Relaxed structures: amorphous Al39B32Si29 oxynitride with 49% N

A learned potential made each cell by melting and quenching, and DFT then relaxed it at 0 K.

A cell of the glass, with its volume free (Al17B14N29O29Si13), relaxed in r2SCAN+rVV10:
102
Lattice="10.2362 0 0 0 10.2362 0 0 0 10.2362" pbc="T T T"
B 1.978 3.81 0.079
O 8.358 3.982 0.145
N 7.15 7.44 0.104
O 5.592 4.247 0.203
Al 7.666 2.367 0.325
B 4.166 6.883 0.256
N 9.099 1.201 0.467
O 2.177 4.653 1.088
B 6.535 6.596 1.063
O 2.972 7.009 1.12
N 9.321 6.523 1.152
N 5.134 6.414 1.3
Si 8.679 4.921 1.434
Al 1.899 8.406 1.438
B 5.581 4.865 1.51
N 3.247 1.092 1.712
O 6.693 2.115 1.696
N 0.08 8.841 1.668
Si 9.485 0.186 1.782
N 7.087 5.507 1.885
B 10.109 7.367 2.014
B 3.981 10.172 2.162
O 5.351 10.057 2.265
O 3.316 8.951 2.462
O 5.025 4.193 2.572
Si 6.507 0.904 2.699
O 9.355 4.119 2.661
Al 1.867 5.063 2.687
Al 4.045 7.166 2.695
N 0.281 1.17 2.821
N 8.005 10.225 2.805
Al 2.099 1.709 2.948
N 0.915 6.783 2.879
O 1.602 3.398 3.478
Al 7.012 6.273 3.582
O 8.1 7.575 3.749
Al 10.066 3.039 3.837
N 2.954 6.077 3.934
O 5.52 7.332 3.873
Al 5.763 3.57 3.993
N 5.986 1.7 4.147
Si 8.19 9.12 4.079
B 1.584 6.81 4.178
Si 0.473 0.398 4.344
O 2.12 0.511 4.488
N 7.093 4.909 4.774
N 9.749 9.316 4.787
O 4.167 9.171 5.045
B 3.63 5.408 5.071
O 10.043 1.635 5.166
N 4.691 4.447 5.175
O 6.807 9.497 5.162
Si 5.427 8.229 5.302
N 9.291 3.86 5.534
N 1.158 7.077 5.505
Si 6.281 0.994 5.634
B 8.094 4.622 5.719
Si 0.011 8.24 6.028
Al 3.364 10.213 6.183
Al 5.975 5.492 6.348
O 8.886 7.367 6.408
Al 9.031 2.107 6.493
O 3.565 2.811 6.512
B 0.075 4.13 6.519
N 3.303 5.482 6.501
N 7.25 1.975 6.573
N 1.332 3.642 6.641
B 4.136 4.116 6.559
N 5.446 7.227 6.63
O 5.095 0.607 6.749
B 2.258 2.614 6.68
O 2.072 1.159 6.884
Al 1.584 5.752 6.855
N 7.683 5.022 7.173
O 10.155 5.28 7.374
N 0.538 9.186 7.386
Si 8.832 6.279 7.627
Al 3.791 6.96 7.632
O 3.398 8.942 7.572
N 5.178 4.204 7.707
Al 6.791 3.328 7.81
Si 0.846 0.543 7.902
N 9.803 1.691 8.034
O 1.95 6.832 8.187
Al 5.84 0.665 8.459
Al 0.806 7.988 8.8
O 6.626 9.445 8.94
N 9.308 7.17 8.993
O 6.637 2.113 9.114
Si 3.574 9.192 9.184
O 4.199 0.495 9.291
Si 4.444 4.349 9.296
O 4.038 5.971 9.276
N 1.45 0.867 9.467
N 3.116 3.308 9.544
Si 0.074 1.853 9.694
B 6.197 8.373 9.65
N 4.736 8.158 9.828
O 2.129 8.77 9.882
Al 3.022 1.566 10.153
O 0.694 3.287 10.194
B 8.6 7.138 10.223

A cell of the glass, with its volume free (Al17B14N27O30Si12), relaxed in r2SCAN+rVV10:
100
Lattice="10.3115 0 0 0 10.3115 0 0 0 10.3115" pbc="T T T"
O 4.013 1.615 0.184
B 9.643 4.062 0.167
Al 3.128 5.583 0.215
B 9.311 0.139 0.339
B 7.114 5.775 0.326
N 1.348 6.185 0.443
N 6.094 9.475 0.389
N 10.302 1.177 0.478
Si 2.883 2.587 0.643
N 7.645 7.052 0.561
B 1.975 7.48 0.605
O 6.364 2.052 0.942
O 3.543 4.067 1.035
N 3.357 7.302 1.105
O 8.25 0.173 1.202
N 6.743 4.732 1.234
Si 4.556 8.633 1.168
N 10.193 3.947 1.425
B 6.922 10.25 1.363
Si 0.285 2.315 1.78
N 1.989 2.26 2.099
O 5.435 7.568 2.205
Al 7.223 7.398 2.3
O 4.013 9.64 2.397
Si 5.995 1.93 2.502
Al 0.666 5.306 2.458
N 6.49 0.302 2.71
Al 3.94 6.608 2.815
O 4.415 2.22 2.938
Si 6.575 4.742 2.92
O 2.458 5.452 2.933
Al 3.496 3.977 2.962
O 0 6.874 2.959
O 9.843 2.03 3.233
O 4.91 5.077 3.22
N 6.838 3.105 3.481
N 7.398 6.027 3.633
N 7.715 8.636 3.639
Al 2.787 1.757 3.68
B 7.215 9.976 3.782
Si 3.895 9.416 4.003
B 9.743 3.092 4.106
N 0.077 4.361 4.124
O 2.434 0.038 4.161
O 3.601 7.786 4.176
Si 0.187 7.327 4.479
O 0.602 8.874 4.552
N 2.848 3.311 4.697
Si 7.712 7.303 4.711
B 1.205 10.026 4.841
N 7.207 0.57 4.972
Si 7.261 2.322 4.955
O 1.405 6.492 5.186
N 4.792 10.073 5.254
B 5.835 0.723 5.429
N 8.855 2.872 5.367
Al 1.626 4.646 5.357
O 0.666 0.718 5.517
Al 9.278 4.847 5.648
N 9.199 6.903 5.566
Al 2.912 7.182 5.764
N 5.789 2.227 5.934
O 6.606 7.555 5.852
Al 4.075 3.699 6.027
N 3.515 5.518 6.277
Al 9.892 1.667 6.368
O 2.721 8.694 6.568
O 0.429 4.459 6.711
Al 4.276 9.368 7.015
O 5.878 5.14 7.212
B 6.368 7.719 7.173
N 8.344 5.037 7.342
Al 9 6.853 7.499
O 3.928 2.921 7.558
Si 4.496 6.024 7.613
N 5.027 7.691 7.635
Si 5.289 2.045 7.653
B 7.036 5.078 7.944
N 5.075 0.396 7.974
N 10.159 2.054 8.038
O 7.521 7.853 8.006
Al 9.655 3.846 8.086
O 6.36 2.684 8.672
N 10.225 7.194 8.845
O 1.877 0.292 8.988
O 3.859 5.625 9.014
Si 0.837 1.533 9.29
O 6.874 5.227 9.315
O 10.254 4.851 9.432
B 0.435 6.14 9.648
B 0.067 8.459 9.572
N 9.285 9.365 9.699
Al 4.932 0.374 9.758
O 1.789 2.798 9.764
O 8.655 3.378 9.844
Al 7.604 8.478 9.765
B 2.287 9.599 9.827
O 3.654 9.443 10.135
Al 6.881 3.377 10.209
N 1.379 8.626 10.306

A cell of the glass, with its volume free (Al17B14N29O29Si13), relaxed in r2SCAN+rVV10:
102
Lattice="10.3374 0 0 0 10.3374 0 0 0 10.3374" pbc="T T T"
N 8.685 4.238 0.088
Al 0.418 6.764 0.163
B 4.127 5.157 0.344
B 1.188 1.713 0.547
N 2.211 2.659 0.475
O 4.956 6.221 0.536
O 1.48 8.01 0.626
N 6.105 0.883 0.727
Si 1.78 4.242 0.914
N 6.496 8.501 0.971
Al 4.375 1.342 1.218
Si 6.335 6.772 1.15
N 1.208 0.455 1.299
N 8.721 0.484 1.294
N 3.212 4.945 1.505
O 3.546 10.198 1.7
O 9.918 6.589 1.772
Al 9.036 4.939 1.853
Si 7.222 0.845 2.026
O 0.513 3.99 1.98
O 7.483 5.883 1.994
B 2.383 0.215 2.272
Si 10.038 0.422 2.355
B 6.349 8.778 2.44
N 4.189 2.587 2.838
O 7.216 2.2 2.924
Si 4.013 4.36 2.856
O 10.177 9.222 2.859
O 5.605 4.762 3.024
N 5.87 7.527 3.015
Si 9.979 7.652 3.041
N 6.632 9.992 3.16
N 10.104 1.665 3.527
Al 5.916 3.086 3.547
Si 0.201 3.314 3.501
O 2.246 0.507 3.569
N 9.138 4.317 3.66
Al 7.049 6.259 3.711
O 8.587 7.426 3.893
Al 2.867 1.991 4.23
O 3.427 4.881 4.304
N 0.701 7.124 4.256
N 1.558 3.433 4.546
B 1.964 7.437 4.525
Al 4.918 7.974 4.483
B 8.442 4.316 4.922
N 3.214 7.598 4.923
Al 6.784 0.025 5.001
B 2.316 4.551 5.076
O 5.731 3.417 5.232
N 7.751 5.552 5.321
N 8.563 0.133 5.423
Al 9.616 1.64 5.364
Al 9.419 6.783 5.436
O 5.36 6.562 5.556
O 3.798 1.666 5.659
O 5.662 9.133 5.664
N 8.67 3.243 5.955
B 9.069 9.452 6.056
Si 3.843 6.356 6.229
O 6.423 1.277 6.302
Si 5.113 2.322 6.256
N 2.382 5.396 6.313
O 0.495 1.504 6.594
N 10.261 5.692 6.645
N 9.484 8.334 6.63
Al 6.63 5.78 6.799
B 1.275 6.102 6.959
Si 9.384 4.369 7.165
O 4.959 5.309 7.426
O 3.915 7.629 7.418
Al 5.502 8.573 7.367
B 0.966 2.398 7.502
Al 7.265 2.657 7.498
O 6.827 7.426 7.618
N 1.514 7.417 7.694
N 5.339 2.922 7.839
O 2.25 2.421 7.888
B 2.718 8.158 8
N 0.028 3.407 8.141
N 7.817 4.65 8.052
Si 10.334 8.184 8.119
B 4.85 4.219 8.299
N 2.774 9.357 8.78
N 5.264 9.628 8.823
O 8.286 1.868 8.853
O 0.083 9.699 9.014
Al 7.849 7.656 9.062
B 3.944 10.114 9.066
Al 3.262 2.638 9.235
N 9.551 7.212 9.214
O 7.758 9.496 9.296
Si 9.413 3.021 9.456
B 7.902 5.034 9.51
N 4.178 4.251 9.565
O 3.8 1.02 9.743
Al 9.025 0.355 9.776
O 7.205 6.213 9.943
Si 6.307 9.797 10.145
O 10.315 1.831 10.185
O 1.151 5.226 10.178
Al 1.551 9.484 10.162

A cell of the glass, with its volume free (Al17B13N28O29Si13), relaxed in r2SCAN+rVV10:
100
Lattice="10.1561 0 0 0 10.1561 0 0 0 10.1561" pbc="T T T"
O 8.648 7.213 0.021
Si 1.705 4.181 0.302
N 1.481 1.323 0.377
O 3.401 7.466 0.395
N 3.425 3.572 0.5
Si 3.12 1.687 0.579
O 6.192 7.607 0.848
Si 9.664 8.088 0.941
N 8.104 2.193 1.029
O 8.142 4.689 1.087
Si 0.914 10.051 1.087
O 5.748 3.889 1.191
B 4.495 4.288 1.386
N 9.429 9.696 1.502
O 6.522 9.889 1.522
B 5.882 8.733 1.586
O 4.037 1.094 1.717
B 8.441 3.382 1.688
Al 8.018 0.567 1.971
N 1.259 4.144 1.952
Al 3.646 7.178 2.043
O 1.981 9.539 2.213
N 4.232 5.348 2.336
N 9.851 6.981 2.271
Al 8.669 5.572 2.538
O 4.8 8.564 2.489
N 9.037 3.703 3.006
B 0.312 3.825 3.009
Al 4.49 0.215 3.178
Al 2.625 4.591 3.213
N 2.345 6.733 3.436
Si 0.697 7.378 3.591
B 1.772 9.956 3.623
O 1.265 1.224 3.696
Al 5.557 5.33 3.735
N 8.144 0.534 3.785
N 7.441 5.828 4.018
O 5.784 0.911 4.123
N 3.396 3.093 4.067
N 0.647 8.995 4.127
O 5.764 3.682 4.307
N 3.113 9.917 4.35
N 1.005 3.901 4.363
Si 9.342 9.77 4.526
B 7.054 1.117 4.556
Si 1.934 2.379 4.647
B 3.157 6.921 4.596
O 4.355 6.168 4.837
B 4.566 2.97 4.908
Al 7.513 3.808 5.041
N 0.018 6.433 4.956
Si 8.42 6.746 5.103
O 8.438 8.387 5.134
B 3.337 9.225 5.539
N 7.433 2.065 5.742
Si 0.334 4.811 5.654
N 2.894 7.755 5.742
O 9.692 0.407 5.896
O 9.004 4.294 6.105
O 1.866 2.05 6.228
N 4.561 2.441 6.232
O 5.859 7.917 6.356
O 6.58 4.511 6.512
Al 4.484 6.949 6.514
Al 1.226 7.181 6.611
O 4.021 9.816 6.627
Si 8.487 1.097 6.735
O 8.233 6.625 6.763
O 7.386 9.988 6.82
Al 3.291 1.327 6.973
N 1.194 5.342 7.02
Al 8.291 8.431 7.093
Al 5.963 2.971 7.195
O 10.129 8.346 7.422
Al 5.799 9.29 7.407
Al 7.86 5.054 7.56
O 1.7 0.287 8.062
O 2.199 7.843 8.112
N 4.242 6.335 8.189
N 9.19 1.304 8.261
B 1.324 4.788 8.355
O 7.219 8.467 8.548
Si 1.09 9.005 8.51
O 6.354 1.701 8.618
B 5.277 5.46 8.61
N 5.132 4.021 8.719
Al 0.755 1.707 8.75
O 7.928 3.724 8.765
O 5.109 9.847 8.938
B 5.18 1.008 8.98
N 1.109 3.485 8.959
N 6.64 5.886 9.004
N 3.945 1.811 9.121
Si 2.946 6.802 9.186
Al 8.012 2.042 9.361
B 4.176 3.249 9.359
N 1.779 5.625 9.502
Si 7.116 7.355 9.687
Al 6.825 4.352 10.057
N 0.82 8.702 10.111

A cell of the glass, with its volume free (Al17B15N28O30Si12), relaxed in r2SCAN+rVV10:
102
Lattice="10.2371 0 0 0 10.2371 0 0 0 10.2371" pbc="T T T"
Si 0.763 8.532 0.041
Al 6.65 8.663 0.002
Si 1.651 0.949 0.105
O 3.21 1.007 0.545
Al 4.303 2.31 0.652
N 0.865 2.42 0.684
Al 9.29 3.208 0.721
O 2.922 3.645 0.705
O 8.546 6.323 0.834
O 7.92 1.968 0.961
Si 3.504 5.234 0.953
N 0.948 9.955 0.994
N 5.192 4.847 1.155
N 0.946 7.197 1.169
N 7.092 8.139 1.647
B 7.577 6.863 1.737
Al 9.962 6.044 2.001
B 2.17 7.118 1.97
N 5.054 2.234 2.34
N 9.853 4.171 2.257
N 2.785 5.846 2.4
N 2.752 8.348 2.43
Al 6.885 1.627 2.475
Si 1.483 9.522 2.526
Si 5.542 3.914 2.592
Al 0.816 2.74 2.724
O 7.442 5.98 2.823
O 9.762 1.534 2.886
B 4.109 8.607 2.888
O 4.677 9.867 2.865
O 7.095 3.402 2.959
Al 6.485 8.917 3.2
O 5.034 7.681 3.332
N 7.498 0.213 3.431
N 0.049 9.178 3.423
Al 3.801 1.256 3.47
O 2.449 2.668 3.553
O 2.198 0.259 3.672
Si 9.164 0.252 3.695
Al 8.67 3.884 3.676
O 4.775 4.663 3.814
N 9.754 6.774 3.751
Si 3.331 5.444 4.006
B 0.248 7.911 4.133
Si 8.156 6.48 4.245
O 7.167 7.731 4.648
O 0.469 3.046 4.746
O 2.218 4.645 4.831
B 1.907 3.261 4.913
O 4.288 1.13 5.126
N 8.185 5.034 5.06
O 3.654 6.65 5.083
O 1.301 8.081 5.065
O 8.489 2.745 5.185
Al 5.412 7.273 5.157
Al 1.338 9.925 5.203
N 9.843 0.608 5.333
B 9.837 2.215 5.554
O 4.986 8.876 5.672
B 8.063 3.949 5.92
Si 4.301 10.214 6.239
N 2.32 2.68 6.319
Al 2.727 7.596 6.328
O 5.997 6.2 6.549
B 3.578 3.191 6.621
N 2.591 9.639 6.674
B 9.321 0.718 6.751
N 4.661 3.816 6.862
O 9.732 7.83 7.03
N 9.938 2.051 7.063
O 1.53 6.448 7.148
N 7.511 3.915 7.224
Si 5.975 4.697 7.325
N 8.352 10.104 7.372
O 5.15 0.483 7.507
B 0.248 6.836 7.54
O 3.99 7.364 7.608
Si 1.268 2.333 7.69
Al 6.755 0.56 8.082
Si 8.724 8.625 8.112
B 2.069 9.821 8.105
Al 5.706 7.057 8.237
B 8.026 3.349 8.493
N 1.629 0.877 8.601
Al 1.689 5.43 8.68
O 10.125 6.115 8.661
N 7.466 7.633 8.695
O 7.624 2.015 8.781
N 1.589 3.624 8.817
N 5.998 5.316 8.956
N 1.977 8.69 9.035
Al 8.294 5.905 9.341
Al 3.454 7.668 9.263
N 8.627 4.084 9.508
O 9.604 8.768 9.495
O 5.359 3.071 9.737
O 5.087 8.03 9.728
N 2.957 6.018 9.835
N 6.731 0.185 9.904
B 5.574 4.407 9.984
B 7.435 1.353 10.057
B 1.749 3.308 10.189

A cell of the glass, with its volume free (Al17B13N28O29Si13), relaxed in r2SCAN+rVV10:
100
Lattice="10.2937 0 0 0 10.2937 0 0 0 10.2937" pbc="T T T"
O 0.458 5.599 0.054
N 0.034 1.125 0.434
B 9.345 6.033 0.365
B 1.448 0.701 0.535
Al 6.773 0.934 0.53
O 7.921 2.322 0.915
O 4.458 3.172 0.928
O 2.662 6.695 1.279
O 5.047 8.204 1.278
Si 9.468 2.034 1.67
N 2.288 1.022 1.797
O 10.121 3.493 1.832
O 9.205 6.099 1.915
O 6.215 0.287 2.024
Al 3.3 2.606 2.018
B 1.223 8.642 2.296
O 2.538 8.89 2.329
O 7.499 8.415 2.419
N 10.257 8.718 2.421
Si 5.983 9.06 2.377
O 2.355 3.981 2.477
Al 3.748 7.396 2.482
B 2.67 0.03 2.735
O 6.746 5.933 2.794
Si 8.03 6.934 2.792
Al 9.938 4.821 2.94
N 9.149 1.297 3.141
B 1.691 3.801 3.596
Al 9.562 9.91 3.555
O 3.995 2.409 3.736
O 6.606 2.963 3.717
N 4.965 8.736 3.66
O 8.705 4.143 3.979
Al 7.035 4.694 3.97
N 3.06 0.109 4.126
N 3.777 6.292 4.059
N 1.016 4.976 4.243
O 1.534 2.571 4.258
O 8.628 6.918 4.295
Al 8.473 2.404 4.432
Si 5.439 2.183 4.498
B 4.402 9.759 4.684
Si 2.773 1.646 4.764
Al 4.956 7.423 4.931
N 5.526 0.596 5.031
Si 2.455 5.824 4.996
N 9.461 9.487 5.278
Al 8.434 8.011 5.649
N 6.636 5.13 5.69
O 5.115 3.167 5.82
N 7.655 1.685 5.958
O 9.846 2.842 5.963
Al 0.654 4.196 6.007
N 1.922 7.101 5.984
N 4.037 8.744 5.974
B 6.57 0.735 6.098
O 2.469 4.444 6.114
N 6.461 7.624 6.112
B 2.543 8.376 6.243
O 2.988 1.832 6.32
B 5.588 4.408 6.284
B 6.733 6.274 6.547
Si 10.204 9.461 6.802
Si 8.964 1.946 7.032
Al 3.654 3.33 7.064
N 1.65 9.239 7.064
N 9.369 7.9 7.326
Si 5.332 8.865 7.295
N 6.396 10.249 7.266
N 4.778 4.845 7.351
O 0.151 5.18 7.45
Al 0.741 6.923 7.476
N 9.819 0.578 7.678
O 7.058 6.047 7.944
N 8.884 2.694 8.616
N 4.056 9.125 8.603
B 7.027 9.905 8.552
Si 5.628 5.301 8.703
Al 8.08 7.509 8.659
Si 2.28 8.997 8.705
N 6.532 8.533 8.789
N 3.583 2.699 8.899
O 1.216 3.199 9.011
Al 10.13 4.253 9.019
N 1.748 7.406 9.006
Al 3.792 0.722 9.16
Si 9.354 1.02 9.274
B 2.474 3.6 9.256
N 7.901 0.173 9.55
O 6.138 3.986 9.478
O 2.771 4.884 9.636
O 4.999 6.396 9.641
N 2.138 0.032 9.764
N 5.341 1.345 9.839
Al 7.712 3.452 9.837
Al 5.084 8.087 9.815
B 4.682 2.618 9.982
O 8.712 4.842 10.045
O 8.843 7.199 10.145
Si 2.002 6.218 10.198
